Relaxed surfaces of CoCu (P-3m1)

Miller indices refer to the conventional cell with roughly a = 2.5 Å, c = 12.3 Å. A slab's termination, or an adsorbate's site, needn't be the most stable one. Unless it was free, the lattice is the bulk crystal's, which may come from another functional.

A (0001) slab (6 Co and 6 Cu atoms), relaxed in r2SCAN with the first 6 atoms held:
12
Lattice="2.4933 0 0 -1.2467 2.1593 0 0 0 36.7993" pbc="T T F"
Co 0 1.44 13.168
Cu 1.247 0.72 15.267
Cu 0 0 17.355
Cu 0 1.44 19.444
Co 1.247 0.72 21.542
Co 0 0 23.542
Cu 0 1.44 7.101
Co 1.247 0.72 9.176
Co 0 0 11.167
Co 0 1.44 25.549
Cu 1.247 0.72 27.64
Cu 0 0 29.705

A (01-12) slab (36 Co and 36 Cu atoms), relaxed in r2SCAN:
72
Lattice="2.4933 0 0 0 26.2119 0 0 0 24.3745" pbc="T T F"
Cu 1.247 5.045 7.034
Cu 0 7.259 7.033
Cu 1.247 18.151 7.034
Cu 0 20.365 7.033
Cu 1.247 9.483 7.072
Cu 1.247 22.589 7.072
Co 1.247 0.717 7.204
Co 0 2.849 7.216
Co 0 11.74 7.161
Co 1.247 13.823 7.204
Co 0 15.955 7.216
Co 0 24.846 7.161
Co 1.247 3.55 9.146
Cu 0 5.759 9.078
Cu 1.247 7.963 9.086
Cu 0 10.171 9.132
Co 1.247 12.402 9.132
Co 1.247 16.656 9.146
Cu 0 18.865 9.078
Cu 1.247 21.069 9.086
Cu 0 23.277 9.132
Co 1.247 25.508 9.132
Co 0 1.408 9.16
Co 0 14.514 9.16
Cu 1.247 6.477 11.131
Cu 1.247 19.583 11.131
Co 0 0.006 11.188
Co 1.247 2.136 11.185
Co 0 4.265 11.17
Cu 0 8.683 11.152
Cu 1.247 10.895 11.186
Co 0 13.112 11.188
Co 1.247 15.242 11.185
Co 0 17.37 11.17
Cu 0 21.789 11.152
Cu 1.247 24.001 11.186
Co 1.247 0.716 13.205
Co 0 2.845 13.19
Co 1.247 4.975 13.186
Cu 0 7.191 13.188
Cu 1.247 9.403 13.222
Cu 0 11.609 13.244
Co 1.247 13.822 13.205
Co 0 15.951 13.19
Co 1.247 18.081 13.186
Cu 0 20.297 13.188
Cu 1.247 22.509 13.222
Cu 0 24.715 13.244
Co 0 1.431 15.228
Co 1.247 3.573 15.214
Co 0 5.685 15.242
Cu 1.247 7.915 15.242
Co 0 14.537 15.228
Co 1.247 16.679 15.214
Co 0 18.791 15.242
Cu 1.247 21.021 15.242
Cu 0 10.123 15.289
Cu 1.247 12.327 15.296
Cu 0 23.229 15.289
Cu 1.247 25.433 15.296
Co 1.247 2.131 17.159
Co 0 4.263 17.17
Co 1.247 6.346 17.213
Co 1.247 15.237 17.159
Co 0 17.369 17.17
Co 1.247 19.452 17.213
Cu 0 8.604 17.303
Cu 1.247 10.827 17.341
Cu 0 13.041 17.341
Cu 0 21.71 17.303
Cu 1.247 23.933 17.341
Cu 0 26.147 17.341
